Relaxed structures: P2/c ScNbO4(110) on Fm-3m Xe(110)

2 cells of ScNbO4(110) on 3 of Xe(110), with [1-10] along [1-1-2]; the film is strained by +4.3% and +0.6% in the plane and −2.2% along its normal. The learned potential PET-MAD placed the film on the substrate, for up to three pairs of terminations. DFT then relaxed up to 6 Å on each side of the interface, with the rest of the substrate held and the rest of the film rigid, and the same atoms of each slab alone.

The interface (20 Nb, 80 O, 20 Sc and 27 Xe atoms), relaxed in r2SCAN+rVV10:
147
Lattice="4.3282 6.1209 0 -8.6563 6.1209 0 0 0 51.84" pbc="T T F"
Xe -4.349 6.123 6.71
Xe -0.021 6.123 6.71
Xe 4.308 6.123 6.71
Xe -2.188 3.061 8.967
Xe 2.14 3.061 8.967
Xe -2.188 9.181 8.967
Xe -4.354 6.117 11.178
Xe -0.026 6.117 11.178
Xe 4.302 6.117 11.178
Xe -2.164 3.061 13.4
Xe 2.164 3.061 13.4
Xe -2.164 9.181 13.4
Xe 0 0 15.564
Xe -4.328 6.121 15.564
Xe 0 6.121 15.564
Xe -2.164 3.061 17.728
Xe 2.164 3.061 17.728
Xe -2.164 9.181 17.728
Xe -8.632 6.14 20.015
Xe -4.328 6.138 20.006
Xe 0.009 6.111 19.967
Xe -2.191 3.067 22.133
Xe -6.461 9.208 22.271
Xe -2.222 9.187 22.28
Xe 0 6.124 24.378
Xe -0.085 0.297 24.582
Xe -4.254 5.853 24.604
O -1.423 4.607 27.235
O -5.747 7.695 27.243
O 1.336 7.626 27.305
O -3.005 10.68 27.305
Sc 0.011 6.053 27.843
Nb -6.773 6.258 27.942
Sc -4.312 9.115 27.87
Nb -2.451 3.196 27.958
O 0.254 0.797 28.383
O -4.083 3.868 28.381
O 1.163 4.605 28.482
O -3.16 7.65 28.479
O -5.834 5.957 29.546
O -0.695 6.894 29.55
O -1.501 2.893 29.558
O -5.027 9.966 29.557
Sc -0.507 1.169 30.205
Nb 1.678 4.136 30.198
Sc -4.84 4.231 30.202
Nb -2.646 7.191 30.197
O 1.371 2.291 30.404
O -2.955 5.347 30.401
O 2.001 6.33 30.422
O -2.332 9.392 30.416
O -3.646 2.725 31.189
O 0.102 4.783 31.18
O -7.971 5.786 31.193
O -4.226 7.84 31.176
Sc -1.768 3.917 31.432
Sc -6.096 6.981 31.43
Nb 0.422 7 31.36
Nb -3.908 10.062 31.362
O 2.822 4.122 31.957
O -1.506 7.183 31.955
O -0.868 2.103 32.076
O -5.196 5.165 32.075
O 1.066 6.611 33.102
O -3.262 9.672 33.102
O -2.59 4.573 33.203
O -6.918 7.633 33.203
Sc 1.964 4.772 33.744
Sc -2.364 7.833 33.744
Nb -0.214 1.652 33.791
Nb -4.542 4.712 33.791
O 0.103 3.86 33.979
O 3.817 5.929 33.955
O -4.225 6.921 33.979
O -0.511 8.989 33.955
O -1.763 2.329 34.774
O -6.091 5.389 34.774
O -1.15 6.379 34.797
O -5.478 9.44 34.797
Nb -1.444 4.534 34.965
Sc 0.705 7.536 35.011
Nb -5.772 7.594 34.965
Sc -3.623 10.596 35.011
O 0.932 1.614 35.55
O -3.396 4.675 35.55
O 1.603 5.698 35.654
O -2.725 8.758 35.654
O -0.795 4.08 36.694
O -5.123 7.141 36.694
O -0.123 8.163 36.795
O -4.451 11.223 36.795
Sc 0.103 2.242 37.335
Sc -4.225 5.302 37.335
Nb 2.254 5.242 37.382
Nb -2.074 8.303 37.382
O 1.956 3.398 37.547
O -2.372 6.458 37.547
O -1.758 1.329 37.571
O -6.086 4.39 37.571
O -3.011 3.849 38.388
O 0.704 5.919 38.365
O -7.339 6.909 38.388
O -3.624 8.979 38.365
Sc -1.156 5.005 38.603
Sc -5.484 8.066 38.603
Nb 1.023 8.124 38.557
Nb -3.305 11.185 38.557
O 3.399 5.204 39.142
O -0.929 8.265 39.142
O -0.257 3.167 39.246
O -4.586 6.228 39.246
O 1.673 7.674 40.272
O -2.655 10.735 40.272
O -2.018 5.653 40.389
O -6.346 8.714 40.389
Sc 2.568 5.86 40.908
Sc -1.761 8.92 40.908
Nb 0.376 2.765 40.987
Nb -3.952 5.825 40.987
O 0.112 0.922 41.158
O -4.216 3.982 41.158
O 0.695 4.995 41.164
O -3.633 8.055 41.164
O -1.192 3.439 41.931
O -5.52 6.5 41.931
O -0.572 7.496 41.949
O -4.901 10.557 41.949
Nb -0.873 5.652 42.134
Nb -5.201 8.712 42.134
Sc -3.014 2.484 42.15
Sc -7.342 5.544 42.15
O 1.496 2.872 42.783
O -2.832 5.933 42.783
O 2.302 6.879 42.788
O -2.026 9.939 42.788
O -0.371 5.188 43.853
O -4.699 8.249 43.853
O -3.774 2.826 43.974
O -8.102 5.887 43.974
Nb 3.253 6.571 44.391
Nb -1.075 9.632 44.391
Sc 0.782 3.726 44.458
Sc -3.546 6.786 44.458
O -0.508 2.143 45.04
O -4.836 5.203 45.04
O 2.212 5.16 45.107
O -2.116 8.221 45.107

The strained slab of P2/c ScNbO4(110) alone (20 Nb, 80 O and 20 Sc atoms), relaxed in r2SCAN+rVV10:
120
Lattice="4.3282 6.1209 0 -8.6563 6.1209 0 0 0 32" pbc="T T F"
O -1.41 4.609 7.057
O 1.307 7.624 7.122
O -5.737 7.668 7.057
O -3.02 10.684 7.122
Sc 0.013 6.046 7.69
Sc -4.313 9.106 7.69
Nb -2.448 3.192 7.769
Nb -6.775 6.252 7.769
O 0.258 0.808 8.209
O -4.071 3.869 8.209
O 1.168 4.592 8.313
O -3.159 7.652 8.313
O -1.51 2.888 9.375
O -5.838 5.948 9.376
O -0.698 6.893 9.385
O -5.027 9.953 9.384
Sc -0.511 1.167 10.028
Nb 1.677 4.127 10.03
Sc -4.839 4.227 10.029
Nb -2.651 7.187 10.031
O 1.37 2.282 10.231
O -2.959 5.342 10.232
O 1.995 6.328 10.246
O -2.334 9.388 10.246
O -3.647 2.722 11.016
O 0.099 4.776 11.007
O -7.975 5.783 11.016
O -4.229 7.836 11.007
Nb 0.418 6.998 11.187
Nb -3.911 10.059 11.187
Sc -1.772 3.913 11.259
Sc -6.1 6.973 11.259
O 2.819 4.121 11.786
O -1.509 7.182 11.786
O -0.873 2.098 11.902
O -5.202 5.159 11.902
O 1.059 6.606 12.93
O -3.269 9.667 12.93
O -2.597 4.568 13.031
O -6.925 7.628 13.031
Nb -0.221 1.647 13.618
Nb -4.549 4.707 13.618
Sc 1.957 4.767 13.571
Sc -2.371 7.828 13.571
O 0.096 3.855 13.807
O 3.81 5.924 13.783
O -4.232 6.916 13.807
O -0.518 8.984 13.783
O -1.77 2.324 14.601
O -6.098 5.384 14.601
O -1.157 6.374 14.624
O -5.485 9.435 14.624
Nb -1.451 4.529 14.793
Sc 0.698 7.531 14.839
Nb -5.779 7.589 14.793
Sc -3.63 10.591 14.839
O 0.925 1.609 15.377
O -3.403 4.67 15.377
O 1.596 5.693 15.481
O -2.732 8.753 15.481
O -0.802 4.075 16.521
O -5.13 7.136 16.521
O -0.13 8.158 16.622
O -4.458 11.218 16.622
Sc 0.097 2.237 17.163
Nb 2.247 5.237 17.209
Sc -4.232 5.297 17.163
Nb -2.081 8.298 17.209
O -1.765 1.324 17.398
O 1.949 3.393 17.374
O -6.093 4.385 17.398
O -2.379 6.454 17.374
O -3.018 3.844 18.216
O 0.697 5.914 18.193
O -7.346 6.904 18.216
O -3.631 8.974 18.193
Sc -1.163 5 18.43
Sc -5.491 8.06 18.43
Nb 1.017 8.119 18.384
Nb -3.312 11.18 18.384
O 3.392 5.199 18.969
O -0.936 8.26 18.969
O -0.264 3.162 19.073
O -4.593 6.223 19.073
O 1.666 7.669 20.099
O -2.662 10.73 20.099
O -2.025 5.648 20.217
O -6.353 8.709 20.217
Sc 2.561 5.855 20.735
Sc -1.767 8.915 20.735
Nb 0.369 2.76 20.814
Nb -3.959 5.82 20.814
O 0.105 0.917 20.985
O -4.223 3.977 20.985
O 0.689 4.99 20.991
O -3.64 8.05 20.991
O -1.199 3.434 21.759
O -5.527 6.495 21.759
O -0.579 7.491 21.777
O -4.907 10.552 21.777
Sc -3.021 2.479 21.978
Sc -7.349 5.539 21.978
Nb -0.88 5.647 21.962
Nb -5.208 8.707 21.962
O 1.49 2.867 22.611
O -2.839 5.928 22.611
O 2.295 6.874 22.616
O -2.033 9.934 22.616
O -0.378 5.183 23.68
O -4.706 8.244 23.68
O -3.781 2.821 23.802
O -8.109 5.882 23.802
Nb 3.246 6.566 24.218
Nb -1.082 9.627 24.218
Sc 0.775 3.721 24.285
Sc -3.553 6.781 24.285
O -0.515 2.138 24.867
O -4.843 5.198 24.867
O 2.205 5.155 24.934
O -2.123 8.216 24.934
